Relaxed surfaces of Li3Ag2F4 (P-3m1)

Miller indices refer to the conventional cell with roughly a = 2.9 Å, c = 12.6 Å. A slab's termination, or an adsorbate's site, needn't be the most stable one. Unless it was free, the lattice is the bulk crystal's, which may come from another functional.

A (01-13) slab (10 Ag, 20 F and 15 Li atoms), relaxed in r2SCAN:
45
Lattice="2.8944 0 0 -1.4472 14.7704 0 0 0 23.8916" pbc="T T F"
F 0 7.995 7.196
Ag 1.447 6.007 7.328
Li 1.447 9.419 7.481
F 0 10.837 7.564
Ag 0 3.608 7.709
Li 1.447 12.245 7.776
F 0 13.669 7.824
F 1.447 1.699 7.921
Li 0 0.279 7.991
F 1.447 9.304 9.397
Ag 0 7.298 9.562
Li 0 10.679 9.567
F 1.447 12.111 9.697
Li 0 13.517 9.823
F 0 0.174 9.92
Ag 1.447 4.887 9.912
Li 1.447 1.593 10.049
F 0 2.921 10.213
F 0 10.582 11.535
Li 1.447 11.944 11.702
Ag 1.447 8.591 11.784
F 0 13.376 11.813
Li 0 0 11.946
F 1.447 1.394 12.079
Ag 0 6.18 12.107
Li 0 2.827 12.19
F 1.447 4.189 12.356
F 1.447 11.849 13.679
Li 0 13.178 13.842
Ag 0 9.883 13.979
F 1.447 14.597 13.972
Li 1.447 1.254 14.068
F 0 2.659 14.195
Li 1.447 4.091 14.325
Ag 1.447 7.472 14.33
F 0 5.467 14.494
Li 1.447 14.491 15.901
F 0 13.071 15.971
F 1.447 1.101 16.067
Li 0 2.525 16.115
Ag 1.447 11.163 16.183
F 1.447 3.933 16.327
Li 0 5.352 16.411
Ag 0 8.764 16.564
F 1.447 6.776 16.696

A (01-12) slab (10 Ag, 20 F and 15 Li atoms), relaxed in r2SCAN:
45
Lattice="2.8944 0 0 0 13.6656 0 0 0 26.1167" pbc="T T F"
F 1.447 9.838 7.053
Ag 0 7.98 7.28
Li 0 11.049 7.722
F 1.447 12.398 8.12
Li 0 0.036 8.557
F 1.447 1.41 8.837
Li 0 2.722 9.211
Ag 0 6.025 9.269
F 1.447 4.104 9.367
Ag 1.447 8.47 9.595
F 0 10.501 9.613
Li 1.447 11.835 10.038
F 0 13.225 10.438
Li 1.447 0.923 10.781
F 0 2.314 11.106
Li 1.447 3.705 11.408
F 0 5.01 11.756
Ag 1.447 6.945 11.864
Ag 0 9.407 11.891
F 1.447 11.418 11.992
Li 0 12.755 12.377
F 1.447 0.464 12.723
Li 0 1.839 13.058
F 1.447 3.214 13.394
Li 0 4.589 13.739
F 1.447 5.926 14.125
Ag 0 7.937 14.226
Ag 1.447 10.399 14.253
F 0 12.334 14.361
Li 1.447 13.639 14.709
F 0 1.364 15.011
Li 1.447 2.755 15.336
F 0 4.118 15.679
Li 1.447 5.509 16.079
F 0 6.843 16.503
Ag 1.447 8.874 16.521
Ag 0 11.319 16.848
F 1.447 13.24 16.75
Li 0 0.956 16.906
F 1.447 2.268 17.28
Li 0 3.643 17.56
F 1.447 4.946 17.997
Li 0 6.295 18.395
Ag 0 9.364 18.836
F 1.447 7.505 19.064

A (01-14) slab (12 Ag, 24 F and 18 Li atoms), relaxed in r2SCAN:
54
Lattice="2.8944 0 0 0 16.191 0 0 0 25.4563" pbc="T T F"
Ag 1.447 4.474 7.267
F 0 2.615 7.527
Li 1.447 1.253 7.817
F 0 16.072 7.845
F 0 10.44 7.882
F 0 13.269 7.944
Li 1.447 11.866 8.023
Li 1.447 14.675 7.977
Ag 1.447 8.519 8.292
Ag 0 6.218 8.927
F 1.447 1.441 9.747
Li 0 2.871 9.717
F 1.447 4.206 9.667
Li 0 0.015 9.849
F 1.447 14.789 9.908
F 1.447 11.969 9.951
Li 0 13.365 9.952
Ag 0 9.998 10.364
Ag 1.447 7.665 11.023
Li 1.447 4.42 11.604
F 0 5.795 11.576
F 0 2.967 11.698
F 0 0.141 11.826
Li 1.447 1.559 11.778
F 0 13.516 11.927
Li 1.447 14.903 11.911
Ag 1.447 11.584 12.398
Ag 0 9.263 13.058
Li 0 5.945 13.546
F 1.447 7.332 13.529
F 1.447 4.516 13.631
Li 0 3.098 13.678
F 1.447 1.69 13.758
Li 0 0.237 13.852
F 1.447 15.053 13.88
Ag 0 13.183 14.434
Ag 1.447 10.85 15.092
F 0 6.058 15.548
Li 1.447 7.483 15.505
F 0 8.879 15.506
Li 1.447 4.642 15.607
Li 1.447 1.786 15.739
F 0 3.216 15.709
F 0 0.451 15.79
Ag 1.447 14.63 16.529
Ag 0 12.329 17.164
Li 0 8.982 17.434
Li 0 6.173 17.479
F 1.447 7.579 17.513
Li 0 3.404 17.639
F 1.447 4.776 17.611
F 1.447 10.408 17.574
F 1.447 2.042 17.929
Ag 0 0.183 18.189
